Relaxed structures from a DFT study of the reaction SiCl2(g) → SiCl2* (addition to dangling bonds; one Si atom bonds to the bare site) at a bare Si atom at a step's edge on otherwise H-covered 4H-SiC(000-1) with bilayer steps

They can include metastable forms and reference structures, such as a clean host or a free molecule. Learned potentials proposed many of the starting structures, and made any amorphous part.

A slab (C80Cl2H71Si81, net moment 1 μB), relaxed in r2SCAN+rVV10 with the first 96 atoms held:
234
Lattice="12.2996 0 0 0 21.3035 0 0 0 25" pbc="T T F"
H 0 0 6
H 3.075 0 6
H 6.15 0 6
H 9.225 0 6
H 1.537 2.663 6
H 4.612 2.663 6
H 7.687 2.663 6
H 10.762 2.663 6
H 0 5.326 6
H 3.075 5.326 6
H 6.15 5.326 6
H 9.225 5.326 6
H 1.537 7.989 6
H 4.612 7.989 6
H 7.687 7.989 6
H 10.762 7.989 6
H 0 10.652 6
H 3.075 10.652 6
H 6.15 10.652 6
H 9.225 10.652 6
H 1.537 13.315 6
H 4.612 13.315 6
H 7.687 13.315 6
H 10.762 13.315 6
H 0 15.978 6
H 3.075 15.978 6
H 6.15 15.978 6
H 9.225 15.978 6
H 1.537 18.641 6
H 4.612 18.641 6
H 7.687 18.641 6
H 10.762 18.641 6
Si 0 0 7.49
Si 3.075 0 7.49
Si 6.15 0 7.49
Si 9.225 0 7.49
Si 1.537 2.663 7.49
Si 4.612 2.663 7.49
Si 7.687 2.663 7.49
Si 10.762 2.663 7.49
Si 0 5.326 7.49
Si 3.075 5.326 7.49
Si 6.15 5.326 7.49
Si 9.225 5.326 7.49
Si 1.537 7.989 7.49
Si 4.612 7.989 7.49
Si 7.687 7.989 7.49
Si 10.762 7.989 7.49
Si 0 10.652 7.49
Si 3.075 10.652 7.49
Si 6.15 10.652 7.49
Si 9.225 10.652 7.49
Si 1.537 13.315 7.49
Si 4.612 13.315 7.49
Si 7.687 13.315 7.49
Si 10.762 13.315 7.49
Si 0 15.978 7.49
Si 3.075 15.978 7.49
Si 6.15 15.978 7.49
Si 9.225 15.978 7.49
Si 1.537 18.641 7.49
Si 4.612 18.641 7.49
Si 7.687 18.641 7.49
Si 10.762 18.641 7.49
C 0 1.775 8.117
C 3.075 1.775 8.117
C 6.15 1.775 8.117
C 9.225 1.775 8.117
C 1.537 4.438 8.117
C 4.612 4.438 8.117
C 7.687 4.438 8.117
C 10.762 4.438 8.117
C 0 7.101 8.117
C 3.075 7.101 8.117
C 6.15 7.101 8.117
C 9.225 7.101 8.117
C 1.537 9.764 8.117
C 4.612 9.764 8.117
C 7.687 9.764 8.117
C 10.762 9.764 8.117
C 0 12.427 8.117
C 3.075 12.427 8.117
C 6.15 12.427 8.117
C 9.225 12.427 8.117
C 1.537 15.09 8.117
C 4.612 15.09 8.117
C 7.687 15.09 8.117
C 10.762 15.09 8.117
C 0 17.753 8.117
C 3.075 17.753 8.117
C 6.15 17.753 8.117
C 9.225 17.753 8.117
C 1.537 20.416 8.117
C 4.612 20.416 8.117
C 7.687 20.416 8.117
C 10.762 20.416 8.117
Si 0 1.781 10.004
Si 3.074 1.781 10.004
Si 6.149 1.779 10.003
Si 9.225 1.78 10.003
Si 1.538 4.44 10.001
Si 4.612 4.441 10.001
Si 7.687 4.441 10
Si 10.763 4.438 9.999
Si 0.001 7.096 9.997
Si 3.076 7.102 9.999
Si 6.149 7.103 10
Si 9.222 7.102 9.999
Si 1.547 9.763 9.996
Si 4.612 9.763 9.997
Si 7.687 9.763 9.997
Si 10.754 9.763 9.995
Si 0 12.423 9.998
Si 3.076 12.423 9.999
Si 6.15 12.421 9.999
Si 9.223 12.423 9.999
Si 1.538 15.089 10.008
Si 4.613 15.088 10.008
Si 7.687 15.089 10.008
Si 10.762 15.089 10.008
Si 0 17.747 10.015
Si 3.075 17.747 10.015
Si 6.15 17.747 10.015
Si 9.225 17.747 10.015
Si 1.537 20.423 9.987
Si 4.612 20.423 9.986
Si 7.687 20.423 9.986
Si 10.762 20.423 9.987
C 1.537 0.889 10.591
C 4.612 0.889 10.591
C 7.687 0.889 10.591
C 10.762 0.889 10.591
C 0 3.556 10.593
C 3.075 3.556 10.593
C 6.149 3.555 10.592
C 9.224 3.556 10.592
C 1.538 6.22 10.58
C 4.613 6.218 10.584
C 7.686 6.218 10.584
C 10.761 6.217 10.582
C 0 8.875 10.627
C 3.076 8.874 10.63
C 6.15 8.881 10.622
C 9.224 8.874 10.63
C 1.538 11.532 10.631
C 4.612 11.532 10.632
C 7.688 11.532 10.632
C 10.762 11.532 10.63
C 0 14.193 10.629
C 3.075 14.193 10.629
C 6.15 14.193 10.629
C 9.225 14.193 10.629
C 0 19.536 10.568
C 3.075 19.536 10.568
C 6.15 19.536 10.568
C 9.225 19.536 10.568
C 1.537 16.865 10.664
C 4.612 16.865 10.664
C 7.687 16.865 10.664
C 10.762 16.865 10.664
H 1.537 0.887 11.692
H 4.612 0.885 11.692
H 7.687 0.884 11.692
H 10.763 0.885 11.692
H 0.006 3.563 11.694
H 3.068 3.563 11.694
H 6.149 3.558 11.693
H 9.227 3.561 11.694
H 1.552 6.191 11.679
H 4.617 6.207 11.685
H 7.679 6.208 11.685
H 10.746 6.187 11.683
H 0 19.584 11.662
H 3.075 19.584 11.662
H 6.15 19.584 11.662
H 9.225 19.584 11.662
Si 0.002 8.931 12.484
Si 3.079 8.852 12.51
Si 6.15 8.867 12.503
Si 9.222 8.858 12.509
Si 1.539 11.516 12.52
Si 4.615 11.51 12.521
Si 7.685 11.511 12.521
Si 10.761 11.518 12.519
Si 0 14.171 12.517
Si 3.075 14.17 12.518
Si 6.15 14.169 12.517
Si 9.225 14.171 12.518
Si 1.538 16.84 12.565
Si 4.612 16.839 12.566
Si 7.687 16.839 12.565
Si 10.762 16.84 12.565
H 12.264 7.435 13.02
H 3.074 7.454 13.022
H 9.233 7.457 13.024
C 1.54 9.723 13.126
C 4.607 9.727 13.127
C 7.693 9.727 13.127
C 10.761 9.727 13.123
C 0 12.392 13.118
C 3.075 12.391 13.12
C 6.15 12.391 13.119
C 9.224 12.392 13.119
C 1.537 15.045 13.116
C 4.612 15.044 13.116
C 7.687 15.044 13.116
C 10.762 15.045 13.116
C 0 17.596 13.314
C 3.075 17.595 13.314
C 6.15 17.595 13.314
C 9.225 17.595 13.314
H 0 18.686 13.303
H 3.076 18.686 13.302
H 6.149 18.685 13.302
H 9.224 18.686 13.302
Cl 1.406 5.199 14.201
H 1.524 9.722 14.224
H 4.606 9.725 14.225
H 7.694 9.727 14.225
H 10.778 9.73 14.221
H -0.001 12.4 14.218
H 3.075 12.399 14.22
H 6.15 12.402 14.219
H 9.226 12.4 14.22
H 1.537 15.035 14.217
H 4.613 15.034 14.217
H 7.687 15.034 14.217
H 10.762 15.035 14.216
Si 11.85 6.229 14.348
H 0 17.296 14.371
H 3.075 17.295 14.371
H 6.15 17.295 14.371
H 9.225 17.295 14.371
Cl 0.02 7.657 15.859
